Relaxed structures from a DFT study of these cases:
- pseudomorphic Nb on Au(100)
- Nb (Im-3m)

They can include metastable forms and reference structures, such as a clean host or a free molecule. Learned potentials proposed many of the starting structures, and made any amorphous part.

Whole layers (Au9Nb, net moment 0.2 μB), relaxed in r2SCAN+rVV10 with the first 2 atoms held:
10
Lattice="2.8996 0 0 0 2.8996 0 0 0 38.4" pbc="T T F"
Au 0 0 2
Au 1.45 1.45 4.05
Au 0 0 6.099
Au 1.45 1.45 8.154
Au 0 0 10.208
Au 1.45 1.45 12.264
Au 0 0 14.316
Au 1.45 1.45 16.372
Au 0 0 18.474
Nb 1.45 1.45 20.461

Whole layers (Au9Nb), relaxed in PBEsol with the first 2 atoms held:
10
Lattice="2.8872 0 0 0 2.8872 0 0 0 38.236" pbc="T T F"
Au 0 0 1.991
Au 1.444 1.444 4.033
Au 0 0 6.071
Au 1.444 1.444 8.115
Au 0 0 10.158
Au 1.444 1.444 12.204
Au 0 0 14.246
Au 1.444 1.444 16.29
Au 0 0 18.378
Nb 1.444 1.444 20.342

Whole layers (Au9Nb), relaxed in rev-vdW-DF2 with the first 2 atoms held:
10
Lattice="2.9225 0 0 0 2.9225 0 0 0 38.7026" pbc="T T F"
Au 0 0 2.016
Au 1.461 1.461 4.082
Au 0 0 6.145
Au 1.461 1.461 8.215
Au 0 0 10.285
Au 1.461 1.461 12.355
Au 0 0 14.423
Au 1.461 1.461 16.494
Au 0 0 18.608
Nb 1.461 1.461 20.582

Whole layers (Au9Nb, net moment 0.2 μB), relaxed in RPBE with the first 2 atoms held:
10
Lattice="2.9686 0 0 0 2.9686 0 0 0 39.3132" pbc="T T F"
Au 0 0 2.048
Au 1.484 1.484 4.147
Au 0 0 6.242
Au 1.484 1.484 8.345
Au 0 0 10.448
Au 1.484 1.484 12.552
Au 0 0 14.652
Au 1.484 1.484 16.758
Au 0 0 18.913
Nb 1.484 1.484 20.888

Whole layers (Au9Nb2), relaxed in PBEsol with the first 2 atoms held:
11
Lattice="2.8872 0 0 0 2.8872 0 0 0 38.236" pbc="T T F"
Au 0 0 1.991
Au 1.444 1.444 4.033
Au 0 0 6.071
Au 1.444 1.444 8.113
Au 0 0 10.155
Au 1.444 1.444 12.201
Au 0 0 14.24
Au 1.444 1.444 16.292
Au 0 0 18.383
Nb 1.444 1.444 20.398
Nb 0 0 22.571

Whole layers (Au9Nb2), relaxed in rev-vdW-DF2 with the first 2 atoms held:
11
Lattice="2.9225 0 0 0 2.9225 0 0 0 38.7026" pbc="T T F"
Au 0 0 2.016
Au 1.461 1.461 4.082
Au 0 0 6.147
Au 1.461 1.461 8.216
Au 0 0 10.286
Au 1.461 1.461 12.357
Au 0 0 14.422
Au 1.461 1.461 16.503
Au 0 0 18.622
Nb 1.461 1.461 20.643
Nb 0 0 22.819

Whole layers (Au9Nb2), relaxed in rev-vdW-DF2 with the first 2 atoms held:
11
Lattice="2.9225 0 0 0 2.9225 0 0 0 38.7026" pbc="T T F"
Au 0 0 2.016
Au 1.461 1.461 4.082
Au 0 2.921 6.148
Au 1.461 1.458 8.217
Au 2.922 2.918 10.287
Au 1.46 1.455 12.359
Au 2.922 2.915 14.425
Au 1.46 1.453 16.505
Au 2.922 2.914 18.625
Nb 1.445 1.438 20.659
Nb 0.253 0.245 22.78

Whole layers (Au9Nb2), relaxed in RPBE with the first 2 atoms held:
11
Lattice="2.9686 0 0 0 2.9686 0 0 0 39.3132" pbc="T T F"
Au 0 0 2.048
Au 1.484 1.484 4.147
Au 0 0 6.244
Au 1.484 1.484 8.347
Au 0 0 10.449
Au 1.484 1.484 12.554
Au 0 0 14.65
Au 1.484 1.484 16.767
Au 0 0 18.923
Nb 1.484 1.484 20.956
Nb 0 0 23.13

Whole layers (Au9Nb2), relaxed in RPBE with the first 2 atoms held:
11
Lattice="2.9686 0 0 0 2.9686 0 0 0 39.3132" pbc="T T F"
Au 0 0 2.048
Au 1.484 1.484 4.147
Au 0.002 2.968 6.244
Au 1.488 1.483 8.348
Au 0.006 2.966 10.451
Au 1.492 1.481 12.556
Au 0.01 2.965 14.655
Au 1.497 1.482 16.768
Au 0.019 0.003 18.926
Nb 1.484 1.468 20.989
Nb 0.331 0.314 23.068

Whole layers (Au9Nb2), relaxed in r2SCAN+rVV10 with the first 2 atoms held:
11
Lattice="2.8996 0 0 0 2.8996 0 0 0 38.4" pbc="T T F"
Au 0 0 2
Au 1.45 1.45 4.05
Au 2.899 0.001 6.101
Au 1.449 1.452 8.155
Au 2.898 0.003 10.209
Au 1.448 1.454 12.265
Au 2.898 0.005 14.314
Au 1.449 1.456 16.379
Au 0 0.008 18.48
Nb 1.45 1.458 20.514
Nb 0.01 0.008 22.71

Whole layers (Au9Nb3), relaxed in r2SCAN+rVV10 with the first 2 atoms held:
12
Lattice="2.8996 0 0 0 2.8996 0 0 0 38.4" pbc="T T F"
Au 0 0 2
Au 1.45 1.45 4.05
Au 0 0 6.101
Au 1.45 1.45 8.156
Au 0 0 10.21
Au 1.45 1.45 12.268
Au 0 0 14.317
Au 1.45 1.45 16.384
Au 0.001 0.001 18.488
Nb 1.45 1.45 20.519
Nb 0 0 22.812
Nb 1.45 1.45 25.024

Whole layers (Au9Nb3), relaxed in r2SCAN+rVV10 with the first 2 atoms held:
12
Lattice="2.8996 0 0 0 2.8996 0 0 0 38.4" pbc="T T F"
Au 0 0 2
Au 1.45 1.45 4.05
Au 2.895 0 6.101
Au 1.44 1.45 8.156
Au 2.885 0 10.211
Au 1.431 1.45 12.269
Au 2.876 0 14.318
Au 1.424 1.45 16.383
Au 2.879 2.899 18.488
Nb 1.441 1.449 20.517
Nb 0.179 2.899 22.795
Nb 1.967 1.45 24.946

Whole layers (Au9Nb3), relaxed in PBEsol with the first 2 atoms held:
12
Lattice="2.8872 0 0 0 2.8872 0 0 0 38.236" pbc="T T F"
Au 0 0 1.991
Au 1.444 1.444 4.033
Au 2.887 2.886 6.072
Au 1.442 1.441 8.116
Au 2.886 2.883 10.16
Au 1.441 1.437 12.207
Au 2.885 2.879 14.246
Au 1.441 1.434 16.3
Au 0.004 2.877 18.394
Nb 1.457 1.433 20.408
Nb 0.201 2.875 22.668
Nb 1.968 1.43 24.796

Whole layers (Au9Nb3), relaxed in rev-vdW-DF2 with the first 2 atoms held:
12
Lattice="2.9225 0 0 0 2.9225 0 0 0 38.7026" pbc="T T F"
Au 0 0 2.016
Au 1.461 1.461 4.082
Au 2.921 0 6.147
Au 1.459 1.462 8.218
Au 2.919 0.001 10.288
Au 1.456 1.462 12.361
Au 2.916 0.002 14.426
Au 1.455 1.463 16.509
Au 0.003 0.003 18.631
Nb 1.476 1.465 20.65
Nb 0.273 0.004 22.895
Nb 2.107 1.466 25.003

Whole layers (Au9Nb3), relaxed in RPBE with the first 2 atoms held:
12
Lattice="2.9686 0 0 0 2.9686 0 0 0 39.3132" pbc="T T F"
Au 0 0 2.048
Au 1.484 1.484 4.147
Au 2.968 0.001 6.245
Au 1.484 1.486 8.35
Au 2.968 0.002 10.454
Au 1.483 1.487 12.562
Au 2.968 0.004 14.66
Au 1.486 1.488 16.779
Au 0.014 0.004 18.94
Nb 1.511 1.488 20.971
Nb 0.313 0.003 23.212
Nb 2.184 1.488 25.304

Whole layers (Au9Nb), relaxed in r2SCAN+rVV10 with the first 2 atoms held:
10
Lattice="2.8996 0 0 0 2.8996 0 0 0 38.4" pbc="T T F"
Au 0 0 2
Au 1.45 1.45 4.05
Au 0 0 6.101
Au 1.45 1.45 8.156
Au 0 0 10.213
Au 1.45 1.45 12.264
Au 0 0 14.329
Au 1.45 1.45 16.424
Nb 0 0 18.427
Au 1.45 1.45 20.39

Whole layers (Au9Nb), relaxed in PBEsol with the first 2 atoms held:
10
Lattice="2.8872 0 0 0 2.8872 0 0 0 38.236" pbc="T T F"
Au 0 0 1.991
Au 1.444 1.444 4.033
Au 0 0 6.07
Au 1.444 1.444 8.112
Au 0 0 10.156
Au 1.444 1.444 12.196
Au 0 0 14.246
Au 1.444 1.444 16.33
Nb 0 0 18.318
Au 1.444 1.444 20.264

Whole layers (Au9Nb), relaxed in rev-vdW-DF2 with the first 2 atoms held:
10
Lattice="2.9225 0 0 0 2.9225 0 0 0 38.7026" pbc="T T F"
Au 0 0 2.016
Au 1.461 1.461 4.082
Au 0 0 6.145
Au 1.461 1.461 8.214
Au 0 0 10.284
Au 1.461 1.461 12.349
Au 0 0 14.43
Au 1.461 1.461 16.539
Nb 0 0 18.532
Au 1.461 1.461 20.489

Whole layers (Au9Nb), relaxed in RPBE with the first 2 atoms held:
10
Lattice="2.9686 0 0 0 2.9686 0 0 0 39.3132" pbc="T T F"
Au 0 0 2.048
Au 1.484 1.484 4.147
Au 0 0 6.242
Au 1.484 1.484 8.347
Au 0 0 10.452
Au 1.484 1.484 12.55
Au 0 0 14.669
Au 1.484 1.484 16.819
Nb 0 0 18.823
Au 1.484 1.484 20.79
